Relaxed structures: Pm-3m BaSnO3(110) on Cmcm Sr2Ta2O7(010)

1 cell of BaSnO3(110) on 1 of Sr2Ta2O7(010), with [001] along [100]; the film is strained by −2.4% and −4.1% in the plane and +2.2% along its normal. The learned potential PET-MAD placed the film on the substrate, for up to three pairs of terminations. DFT then relaxed up to 6 Å on each side of the interface, with the rest of the substrate held and the rest of the film rigid, and the same atoms of each slab alone.

The interface (7 Ba, 49 O, 7 Sn, 8 Sr and 8 Ta atoms), relaxed in r2SCAN+rVV10:
79
Lattice="3.9549 0 0 0 5.6893 0 0 0 60.48" pbc="T T F"
O 1.979 2.858 6.679
O 1.978 5.657 6.691
Sr 0 4.257 7.184
Ta 1.979 1.418 7.798
O 0 1.422 8.161
O 1.977 0.03 9.528
O 1.975 2.824 9.519
Sr 0.005 1.424 10.764
Ta 1.982 4.268 10.752
O 0 4.267 10.96
O 1.977 0 12.242
O 1.977 2.845 12.242
O 0 1.422 13.523
Ta 1.977 1.422 13.738
Sr 0 4.267 13.697
O 1.977 2.893 14.947
O 1.977 5.641 14.947
O 0 4.267 16.306
Ta 1.977 4.267 16.592
O 1.977 2.907 17.864
O 1.977 5.627 17.864
Sr 0 1.422 18.03
Sr 1.977 4.267 20.046
O 0 0.062 20.212
O 0 2.783 20.212
Ta 0 1.422 21.483
O 1.977 1.422 21.77
O 0 0.048 23.129
O 0 2.796 23.129
Ta 0 4.267 24.337
Sr 1.977 1.422 24.379
O 1.977 4.267 24.553
O 0 0 25.834
O 0 2.845 25.834
O 1.978 1.4 27.13
Ta 0 1.413 27.333
Sr 1.978 4.265 27.296
O 0 2.969 28.438
O 0 0.065 28.663
O 1.979 4.246 29.903
Ta 0.002 4.101 30.243
Sr 1.979 1.135 31.007
O 0.001 2.566 31.195
O 0.001 5.357 31.601
O 1.98 1.174 33.391
Ba 0.002 5.534 34.321
O 0.003 2.894 34.583
Sn 1.98 2.563 34.758
O 1.98 4.15 36.012
O 1.98 1.283 36.272
Sn 1.98 5.457 37.614
Ba 0.003 2.632 37.677
O 0.003 5.447 37.674
O 1.981 1.192 39.115
O 1.981 4.036 39.115
O 0.003 2.614 40.606
Sn 1.981 2.614 40.606
Ba 0.003 5.459 40.606
O 1.981 1.192 42.096
O 1.981 4.036 42.096
Ba 0.003 2.614 43.586
O 0.003 5.459 43.586
Sn 1.981 5.459 43.586
O 1.981 1.192 45.076
O 1.981 4.036 45.076
O 0.003 2.614 46.566
Sn 1.981 2.614 46.566
Ba 0.003 5.459 46.566
O 1.981 1.192 48.056
O 1.981 4.036 48.056
Ba 0.002 2.636 49.501
O 0.003 5.453 49.545
Sn 1.981 5.457 49.557
O 1.981 1.296 50.9
O 1.98 4.107 51.14
Sn 1.981 2.548 52.475
O 0.003 2.964 52.713
Ba 0.003 5.575 52.701
O 1.98 1.064 53.738

The strained slab of Pm-3m BaSnO3(110) alone (7 Ba, 21 O and 7 Sn atoms), relaxed in r2SCAN+rVV10:
35
Lattice="3.9549 0 0 0 5.6893 0 0 0 33.6" pbc="T T F"
O 1.984 1.051 6.65
O 0.006 2.918 7.707
Ba 0.006 5.538 7.664
Sn 1.984 2.517 7.919
O 1.984 4.073 9.25
O 1.984 1.258 9.487
Sn 1.984 5.423 10.827
Ba 0.006 2.604 10.876
O 0.006 5.422 10.853
O 1.984 1.161 12.329
O 1.984 4.005 12.329
O 0.006 2.583 13.819
Sn 1.984 2.583 13.819
Ba 0.006 5.428 13.819
O 1.984 1.161 15.309
O 1.984 4.005 15.309
Ba 0.006 2.583 16.799
O 0.006 5.428 16.799
Sn 1.984 5.428 16.799
O 1.984 1.161 18.289
O 1.984 4.005 18.289
O 0.006 2.583 19.779
Sn 1.984 2.583 19.779
Ba 0.006 5.428 19.779
O 1.984 1.161 21.269
O 1.984 4.005 21.269
Ba 0.005 2.605 22.714
O 0.007 5.422 22.758
Sn 1.984 5.426 22.771
O 1.984 1.265 24.113
O 1.983 4.076 24.353
Sn 1.985 2.517 25.689
O 0.006 2.933 25.927
Ba 0.006 5.544 25.914
O 1.983 1.033 26.952
